Relaxed crystal structures

Nd2Ru4Si3P (P4mm), relaxed in r2SCAN:
{"group": "P4mm", "cell": {"a": 4.163, "c": 9.806}, "sites": [["Nd", "1a", 0, 0, 0], ["Nd", "1b", 0.5, 0.5, 0.4967], ["Ru", "2c", 0.5, 0, 0.247], ["Ru", "2c", 0.5, 0, 0.7538], ["Si", "1a", 0, 0, 0.3631], ["Si", "1a", 0, 0, 0.6329], ["Si", "1b", 0.5, 0.5, 0.1344], ["P", "1b", 0.5, 0.5, 0.8636]]}

NdRu3Si2 (P6/mmm), relaxed in r2SCAN:
{"group": "P6/mmm", "cell": {"a": 5.616, "c": 3.596}, "sites": [["Nd", "1a", 0, 0, 0], ["Ru", "3g", 0.5, 0, 0.5], ["Si", "2c", "1/3", "2/3", 0]]}

KNdRu4P4 (C2/m), relaxed in r2SCAN:
{"group": "C2/m", "cell": {"a": 11.76, "b": 4.024, "c": 8.037, "beta": 109.37}, "sites": [["Nd", "2a", 0, 0, 0], ["K", "2c", 0, 0, 0.5], ["Ru", "4i", 0.2475, 0, 0.876], ["Ru", "4i", 0.2508, 0, 0.3729], ["P", "4i", 0.3551, 0, 0.1713], ["P", "4i", 0.348, 0, 0.6763]]}

KNdRu4P4 (P4/mmm), relaxed in r2SCAN:
{"group": "P4/mmm", "cell": {"a": 4.038, "c": 11.404}, "sites": [["Nd", "1a", 0, 0, 0], ["K", "1d", 0.5, 0.5, 0.5], ["Ru", "4i", 0, 0.5, 0.2236], ["P", "2h", 0.5, 0.5, 0.1279], ["P", "2g", 0, 0, 0.3247]]}

KNdRu4As4 (C2/m), relaxed in r2SCAN:
{"group": "C2/m", "cell": {"a": 11.85, "b": 4.165, "c": 8.311, "beta": 110.15}, "sites": [["Nd", "2a", 0, 0, 0], ["K", "2c", 0, 0, 0.5], ["Ru", "4i", 0.25, 0, 0.8773], ["Ru", "4i", 0.2478, 0, 0.3711], ["As", "4i", 0.3612, 0, 0.178], ["As", "4i", 0.3577, 0, 0.679]]}

RbNdRu4P4 (C2/m), relaxed in r2SCAN:
{"group": "C2/m", "cell": {"a": 12.138, "b": 4.018, "c": 8.031, "beta": 107.94}, "sites": [["Nd", "2a", 0, 0, 0], ["Rb", "2c", 0, 0, 0.5], ["Ru", "4i", 0.2454, 0, 0.8761], ["Ru", "4i", 0.2524, 0, 0.3728], ["P", "4i", 0.3533, 0, 0.1652], ["P", "4i", 0.3425, 0, 0.6743]]}

KNdRu4P4 (C2/m), relaxed in PBEsol:
{"group": "C2/m", "cell": {"a": 11.334, "b": 4.016, "c": 8.034, "beta": 110.55}, "sites": [["Nd", "2a", 0, 0, 0], ["K", "2c", 0, 0, 0.5], ["Ru", "4i", 0.2493, 0, 0.8767], ["Ru", "4i", 0.2494, 0, 0.3728], ["P", "4i", 0.3591, 0, 0.1766], ["P", "4i", 0.3546, 0, 0.6794]]}
